Relaxed structures from a DFT study of MoSi2 (I4/mmm); C11b structure, in tension along [100]

They can include metastable forms, forms that only their symmetry keeps from distorting, and reference structures, such as a clean host or a free molecule. Many lattices were held, and may come from another functional.

The crystal (MoSi2), relaxed in r2SCAN with its tensile strain held at 1% and its other strains free:
{"group": "Immm", "cell": {"a": 3.195, "b": 3.234, "c": 7.807}, "sites": [["Mo", "2a", 0, 0, 0], ["Si", "4i", 0, 0, 0.3354]]}

The crystal (MoSi2), relaxed in r2SCAN with its tensile strain held at 2.5% and its other strains free:
{"group": "Immm", "cell": {"a": 3.184, "b": 3.282, "c": 7.793}, "sites": [["Mo", "2a", 0, 0, 0], ["Si", "4i", 0, 0, 0.3355]]}

The crystal (MoSi2), relaxed in r2SCAN with its tensile strain held at 5% and its other strains free:
{"group": "Immm", "cell": {"a": 3.167, "b": 3.362, "c": 7.771}, "sites": [["Mo", "2a", 0, 0, 0], ["Si", "4i", 0, 0, 0.3357]]}

The crystal (MoSi2), relaxed in r2SCAN with its tensile strain held at 7.5% and its other strains free:
{"group": "Immm", "cell": {"a": 3.152, "b": 3.442, "c": 7.749}, "sites": [["Mo", "2a", 0, 0, 0], ["Si", "4i", 0, 0, 0.3359]]}

The crystal (MoSi2), relaxed in r2SCAN with its tensile strain held at 10% and its other strains free:
{"group": "Immm", "cell": {"a": 3.136, "b": 3.522, "c": 7.729}, "sites": [["Mo", "2a", 0, 0, 0], ["Si", "4i", 0, 0, 0.3361]]}

The crystal (MoSi2), relaxed in r2SCAN with its tensile strain held at 12.5% and its other strains free:
{"group": "Immm", "cell": {"a": 3.12, "b": 3.602, "c": 7.709}, "sites": [["Mo", "2a", 0, 0, 0], ["Si", "4i", 0, 0, 0.3364]]}

The crystal (MoSi2), relaxed in r2SCAN with its tensile strain held at 15% and its other strains free:
{"group": "Immm", "cell": {"a": 3.102, "b": 3.682, "c": 7.694}, "sites": [["Mo", "2a", 0, 0, 0], ["Si", "4i", 0, 0, 0.3367]]}

The crystal (MoSi2), relaxed in r2SCAN with its tensile strain held at 17.5% and its other strains free:
{"group": "Immm", "cell": {"a": 3.062, "b": 3.762, "c": 7.677}, "sites": [["Mo", "2a", 0, 0, 0], ["Si", "4i", 0, 0, 0.3376]]}

The crystal (MoSi2), relaxed in r2SCAN with its tensile strain held at 20% and its other strains free:
{"group": "Immm", "cell": {"a": 2.963, "b": 3.842, "c": 7.691}, "sites": [["Mo", "2a", 0, 0, 0], ["Si", "4i", 0, 0, 0.3395]]}

The crystal (MoSi2), relaxed in r2SCAN with its tensile strain held at 18.75% and its other strains free:
{"group": "Immm", "cell": {"a": 3.019, "b": 3.802, "c": 7.68}, "sites": [["Mo", "2a", 0, 0, 0], ["Si", "4i", 0, 0, 0.3385]]}

The crystal (MoSi2), relaxed in r2SCAN with its tensile strain held at 18.12% and its other strains free:
{"group": "Immm", "cell": {"a": 3.048, "b": 3.782, "c": 7.677}, "sites": [["Mo", "2a", 0, 0, 0], ["Si", "4i", 0, 0, 0.3379]]}

The crystal (MoSi2), relaxed in r2SCAN with its tensile strain held at 16.44% and its other strains free:
{"group": "Immm", "cell": {"a": 3.085, "b": 3.728, "c": 7.683}, "sites": [["Mo", "2a", 0, 0, 0], ["Si", "4i", 0, 0, 0.3371]]}

The crystal (MoSi2), relaxed in PBEsol with its tensile strain held at 1% and its other strains free:
{"group": "Immm", "cell": {"a": 3.184, "b": 3.224, "c": 7.813}, "sites": [["Mo", "2a", 0, 0, 0], ["Si", "4i", 0, 0, 0.3352]]}

The crystal (MoSi2), relaxed in PBEsol with its tensile strain held at 2.5% and its other strains free:
{"group": "Immm", "cell": {"a": 3.171, "b": 3.272, "c": 7.798}, "sites": [["Mo", "2a", 0, 0, 0], ["Si", "4i", 0, 0, 0.3352]]}

The crystal (MoSi2), relaxed in PBEsol with its tensile strain held at 5% and its other strains free:
{"group": "Immm", "cell": {"a": 3.153, "b": 3.351, "c": 7.774}, "sites": [["Mo", "2a", 0, 0, 0], ["Si", "4i", 0, 0, 0.3354]]}

The crystal (MoSi2), relaxed in PBEsol with its tensile strain held at 7.5% and its other strains free:
{"group": "Immm", "cell": {"a": 3.135, "b": 3.431, "c": 7.755}, "sites": [["Mo", "2a", 0, 0, 0], ["Si", "4i", 0, 0, 0.3355]]}

The crystal (MoSi2), relaxed in PBEsol with its tensile strain held at 10% and its other strains free:
{"group": "Immm", "cell": {"a": 3.117, "b": 3.511, "c": 7.727}, "sites": [["Mo", "2a", 0, 0, 0], ["Si", "4i", 0, 0, 0.3358]]}

The crystal (MoSi2), relaxed in PBEsol with its tensile strain held at 12.5% and its other strains free:
{"group": "Immm", "cell": {"a": 3.098, "b": 3.591, "c": 7.708}, "sites": [["Mo", "2a", 0, 0, 0], ["Si", "4i", 0, 0, 0.336]]}

The crystal (MoSi2), relaxed in PBEsol with its tensile strain held at 17.5% and its other strains free:
{"group": "Immm", "cell": {"a": 3.006, "b": 3.75, "c": 7.687}, "sites": [["Mo", "2a", 0, 0, 0], ["Si", "4i", 0, 0, 0.3379]]}

The crystal (MoSi2), relaxed in PBEsol with its tensile strain held at 16.25% and its other strains free:
{"group": "Immm", "cell": {"a": 3.045, "b": 3.71, "c": 7.689}, "sites": [["Mo", "2a", 0, 0, 0], ["Si", "4i", 0, 0, 0.337]]}

The crystal (MoSi2), relaxed in PBEsol with its tensile strain held at 15% and its other strains free:
{"group": "Immm", "cell": {"a": 3.07, "b": 3.671, "c": 7.695}, "sites": [["Mo", "2a", 0, 0, 0], ["Si", "4i", 0, 0, 0.3365]]}

The crystal (MoSi2), relaxed in RPBE with its tensile strain held at 1% and its other strains free:
{"group": "Immm", "cell": {"a": 3.222, "b": 3.262, "c": 7.889}, "sites": [["Mo", "2a", 0, 0, 0], ["Si", "4i", 0, 0, 0.3351]]}

The crystal (MoSi2), relaxed in RPBE with its tensile strain held at 2.5% and its other strains free:
{"group": "Immm", "cell": {"a": 3.21, "b": 3.31, "c": 7.874}, "sites": [["Mo", "2a", 0, 0, 0], ["Si", "4i", 0, 0, 0.3352]]}

The crystal (MoSi2), relaxed in RPBE with its tensile strain held at 5% and its other strains free:
{"group": "Immm", "cell": {"a": 3.193, "b": 3.391, "c": 7.853}, "sites": [["Mo", "2a", 0, 0, 0], ["Si", "4i", 0, 0, 0.3354]]}

The crystal (MoSi2), relaxed in RPBE with its tensile strain held at 7.5% and its other strains free:
{"group": "Immm", "cell": {"a": 3.176, "b": 3.472, "c": 7.829}, "sites": [["Mo", "2a", 0, 0, 0], ["Si", "4i", 0, 0, 0.3356]]}

The crystal (MoSi2), relaxed in RPBE with its tensile strain held at 10% and its other strains free:
{"group": "Immm", "cell": {"a": 3.159, "b": 3.552, "c": 7.811}, "sites": [["Mo", "2a", 0, 0, 0], ["Si", "4i", 0, 0, 0.3359]]}

The crystal (MoSi2), relaxed in RPBE with its tensile strain held at 12.5% and its other strains free:
{"group": "Immm", "cell": {"a": 3.143, "b": 3.633, "c": 7.788}, "sites": [["Mo", "2a", 0, 0, 0], ["Si", "4i", 0, 0, 0.3362]]}

The crystal (MoSi2), relaxed in RPBE with its tensile strain held at 17.5% and its other strains free:
{"group": "Immm", "cell": {"a": 3.058, "b": 3.795, "c": 7.765}, "sites": [["Mo", "2a", 0, 0, 0], ["Si", "4i", 0, 0, 0.3379]]}

The crystal (MoSi2), relaxed in RPBE with its tensile strain held at 16.25% and its other strains free:
{"group": "Immm", "cell": {"a": 3.095, "b": 3.754, "c": 7.766}, "sites": [["Mo", "2a", 0, 0, 0], ["Si", "4i", 0, 0, 0.3371]]}

The crystal (MoSi2), relaxed in RPBE with its tensile strain held at 15% and its other strains free:
{"group": "Immm", "cell": {"a": 3.118, "b": 3.714, "c": 7.773}, "sites": [["Mo", "2a", 0, 0, 0], ["Si", "4i", 0, 0, 0.3366]]}
